Relaxed structures: Cs4TeSeS4

In Cs4TeSeS4, every Cs atom was replaced by Li or Rb. Each began in the structure of Cs4TeSeS4, and the atoms and the lattice relaxed within its symmetry.

Cs4TeSeS4 (Cm), relaxed in HSE06 (our DFT code):
{"group": "Cm", "cell": {"a": 11.303, "b": 7.936, "c": 8.346, "beta": 91.11}, "sites": [["Cs", "2a", 0.0737, 0, 0.9952], ["Cs", "2a", 0.1027, 0.5, 0.2924], ["Cs", "2a", 0.3925, 0, 0.7792], ["Cs", "2a", 0.4308, 0.5, 0.4926], ["S", "4b", 0.1604, 0.2686, 0.6643], ["S", "4b", 0.3368, 0.2227, 0.1618], ["Se", "2a", 0.2908, 0, 0.3092], ["Te", "2a", 0.2152, 0.5, 0.8338]]}

Cs4TeSeS4 (Cm), relaxed in SCAN+rVV10 (VASP):
{"group": "Cm", "cell": {"a": 11.24, "b": 7.704, "c": 8.087, "beta": 90.24}, "sites": [["Cs", "2a", 0.0714, 0, 0.9948], ["Cs", "2a", 0.0989, 0.5, 0.2961], ["Cs", "2a", 0.3967, 0, 0.7798], ["Cs", "2a", 0.4335, 0.5, 0.4898], ["S", "4b", 0.1644, 0.2622, 0.6603], ["S", "4b", "1/3", 0.2292, 0.1593], ["Se", "2a", 0.2856, 0, 0.3151], ["Te", "2a", 0.2184, 0.5, 0.8399]]}

Cs4TeSeS4 (Cm), relaxed in optB88-vdW (CP2K):
{"group": "Cm", "cell": {"a": 11.356, "b": 7.816, "c": 8.13, "beta": 90.23}, "sites": [["Cs", "2a", 0.071, 0, 0.9932], ["Cs", "2a", 0.0991, 0.5, 0.2968], ["Cs", "2a", 0.3969, 0, 0.7807], ["Cs", "2a", 0.4316, 0.5, 0.4897], ["S", "4b", 0.1645, 0.259, 0.6586], ["S", "4b", 0.3343, 0.2318, 0.1582], ["Se", "2a", 0.2848, 0, 0.3175], ["Te", "2a", 0.2191, 0.5, 0.8432]]}

Li4TeSeS4 (C2/m), unstable to distortion according to a learned potential, relaxed in PBEsol (our DFT code):
{"group": "C2/m", "cell": {"a": 9.948, "b": 6.879, "c": 5.424, "beta": 90.98}, "sites": [["Li", "4i", 0.1734, 0, 0.0736], ["Li", "4i", 0.1838, 0.5, 0.432], ["S", "8j", 0.1385, 0.2436, 0.7439], ["Se", "2c", 0, 0, 0.5], ["Te", "2b", 0, 0.5, 0]]}

Li4TeSeS4 (C2/m), unstable to distortion according to a learned potential, relaxed in r2SCAN (our DFT code):
{"group": "C2/m", "cell": {"a": 10.18, "b": 6.938, "c": 5.441, "beta": 90.89}, "sites": [["Li", "4i", 0.1739, 0, 0.0694], ["Li", "4i", 0.1848, 0.5, 0.433], ["S", "8j", 0.1368, 0.2441, 0.7436], ["Se", "2c", 0, 0, 0.5], ["Te", "2b", 0, 0.5, 0]]}

Li4TeSeS4 (C2/m), unstable to distortion according to a learned potential, relaxed in SCAN+rVV10 (VASP):
{"group": "C2/m", "cell": {"a": 10.057, "b": 6.909, "c": 5.403, "beta": 90.94}, "sites": [["Li", "4i", 0.1695, 0, 0.0758], ["Li", "4i", 0.1827, 0.5, 0.4307], ["S", "8j", 0.1385, 0.2435, 0.7443], ["Se", "2c", 0, 0, 0.5], ["Te", "2b", 0, 0.5, 0]]}

Li4TeSeS4 (C2/m), unstable to distortion according to a learned potential, relaxed in optB88-vdW (CP2K):
{"group": "C2/m", "cell": {"a": 10.499, "b": 6.984, "c": 5.356, "beta": 91.1}, "sites": [["Li", "4i", 0.1674, 0, 0.0814], ["Li", "4i", 0.1799, 0.5, 0.4239], ["S", "8j", 0.1416, 0.2435, 0.7436], ["Se", "2c", 0, 0, 0.5], ["Te", "2b", 0, 0.5, 0]]}

Rb4TeSeS4 (Cm), relaxed in PBEsol (our DFT code):
{"group": "Cm", "cell": {"a": 10.624, "b": 7.461, "c": 7.623, "beta": 90.59}, "sites": [["Rb", "2a", 0.0759, 0, 0.9898], ["Rb", "2a", 0.0978, 0.5, 0.2986], ["Rb", "2a", 0.3971, 0, 0.7805], ["Rb", "2a", 0.4277, 0.5, 0.4903], ["S", "4b", 0.1642, 0.2555, 0.6547], ["S", "4b", 0.335, 0.237, 0.1548], ["Se", "2a", 0.2834, 0, 0.3238], ["Te", "2a", 0.2197, 0.5, 0.8526]]}

Rb4TeSeS4 (Cm), relaxed in r2SCAN (our DFT code):
{"group": "Cm", "cell": {"a": 10.686, "b": 7.662, "c": 7.871, "beta": 90.59}, "sites": [["Rb", "2a", 0.0748, 0, 0.9922], ["Rb", "2a", 0.1032, 0.5, 0.2958], ["Rb", "2a", 0.3917, 0, 0.7786], ["Rb", "2a", 0.4301, 0.5, 0.4899], ["S", "4b", 0.1586, 0.2608, 0.6586], ["S", "4b", 0.3394, 0.2308, 0.1591], ["Se", "2a", 0.2878, 0, 0.319], ["Te", "2a", 0.2164, 0.5, 0.8436]]}

Rb4TeSeS4 (Cm), relaxed in SCAN+rVV10 (VASP):
{"group": "Cm", "cell": {"a": 10.587, "b": 7.556, "c": 7.74, "beta": 90.28}, "sites": [["Rb", "2a", 0.0736, 0, 0.9912], ["Rb", "2a", 0.1011, 0.5, 0.2979], ["Rb", "2a", 0.3935, 0, 0.7805], ["Rb", "2a", 0.4308, 0.5, 0.4893], ["S", "4b", 0.1609, 0.2592, 0.6559], ["S", "4b", 0.3379, 0.2334, 0.1573], ["Se", "2a", 0.2852, 0, 0.3215], ["Te", "2a", 0.2183, 0.5, 0.8477]]}

Rb4TeSeS4 (Cm), relaxed in optB88-vdW (CP2K):
{"group": "Cm", "cell": {"a": 10.687, "b": 7.638, "c": 7.768, "beta": 90.16}, "sites": [["Rb", "2a", 0.0746, 0, 0.9907], ["Rb", "2a", 0.1011, 0.5, 0.2983], ["Rb", "2a", 0.3941, 0, 0.7794], ["Rb", "2a", 0.4288, 0.5, 0.4883], ["S", "4b", 0.1594, 0.2546, 0.6545], ["S", "4b", 0.3399, 0.2361, 0.1567], ["Se", "2a", 0.2841, 0, 0.3253], ["Te", "2a", 0.2187, 0.5, 0.8504]]}

Rb4TeSeS4 (Cm), held on the lattice of Cs4TeSeS4, relaxed in HSE06 (our DFT code):
{"group": "Cm", "cell": {"a": 11.308, "b": 7.934, "c": 8.337, "beta": 91.11}, "sites": [["Rb", "2a", 0.0854, 0, 0.9945], ["Rb", "2a", 0.1032, 0.5, 0.2903], ["Rb", "2a", 0.3891, 0, 0.7756], ["Rb", "2a", 0.4219, 0.5, 0.4938], ["S", "4b", 0.1542, 0.2657, 0.6657], ["S", "4b", 0.343, 0.2247, 0.1634], ["Se", "2a", 0.2962, 0, 0.3092], ["Te", "2a", 0.2097, 0.5, 0.8331]]}

Rb4TeSeS4 (Cm), held on the lattice of Cs4TeSeS4, relaxed in PBEsol (our DFT code):
{"group": "Cm", "cell": {"a": 11.189, "b": 7.604, "c": 7.942, "beta": 90.76}, "sites": [["Rb", "2a", 0.0827, 0, 0.9916], ["Rb", "2a", 0.1005, 0.5, 0.2977], ["Rb", "2a", 0.3936, 0, 0.7814], ["Rb", "2a", 0.4193, 0.5, 0.4943], ["S", "4b", 0.1611, 0.2569, 0.6605], ["S", "4b", 0.3383, 0.236, 0.1551], ["Se", "2a", 0.2916, 0, 0.3123], ["Te", "2a", 0.2137, 0.5, 0.846]]}

Rb4TeSeS4 (Cm), held on the lattice of Cs4TeSeS4, relaxed in r2SCAN (our DFT code):
{"group": "Cm", "cell": {"a": 11.311, "b": 7.842, "c": 8.249, "beta": 90.63}, "sites": [["Rb", "2a", 0.083, 0, 0.9953], ["Rb", "2a", 0.1044, 0.5, 0.2928], ["Rb", "2a", 0.389, 0, 0.7787], ["Rb", "2a", 0.4225, 0.5, 0.4939], ["S", "4b", 0.1543, 0.2619, 0.6636], ["S", "4b", 0.3434, 0.2288, 0.161], ["Se", "2a", 0.2962, 0, 0.31], ["Te", "2a", 0.2096, 0.5, 0.8347]]}

Rb4TeSeS4 (Cm), held on the lattice of Cs4TeSeS4, relaxed in SCAN+rVV10 (VASP):
{"group": "Cm", "cell": {"a": 11.241, "b": 7.704, "c": 8.086, "beta": 90.23}, "sites": [["Rb", "2a", 0.0797, 0, 0.9958], ["Rb", "2a", 0.1038, 0.5, 0.2946], ["Rb", "2a", 0.3901, 0, 0.7805], ["Rb", "2a", 0.4238, 0.5, 0.4923], ["S", "4b", 0.1563, 0.2581, 0.661], ["S", "4b", 0.3424, 0.232, 0.1597], ["Se", "2a", 0.2941, 0, 0.3129], ["Te", "2a", 0.2112, 0.5, 0.8371]]}

Rb4TeSeS4 (Cm), held on the lattice of Cs4TeSeS4, relaxed in optB88-vdW (CP2K):
{"group": "Cm", "cell": {"a": 11.357, "b": 7.815, "c": 8.13, "beta": 90.23}, "sites": [["Rb", "2a", 0.0805, 0, 0.9945], ["Rb", "2a", 0.1042, 0.5, 0.2972], ["Rb", "2a", 0.3903, 0, 0.7791], ["Rb", "2a", 0.4225, 0.5, 0.4936], ["S", "4b", 0.1551, 0.255, 0.66], ["S", "4b", 0.3438, 0.2353, 0.158], ["Se", "2a", 0.2934, 0, 0.3135], ["Te", "2a", 0.2114, 0.5, 0.8409]]}
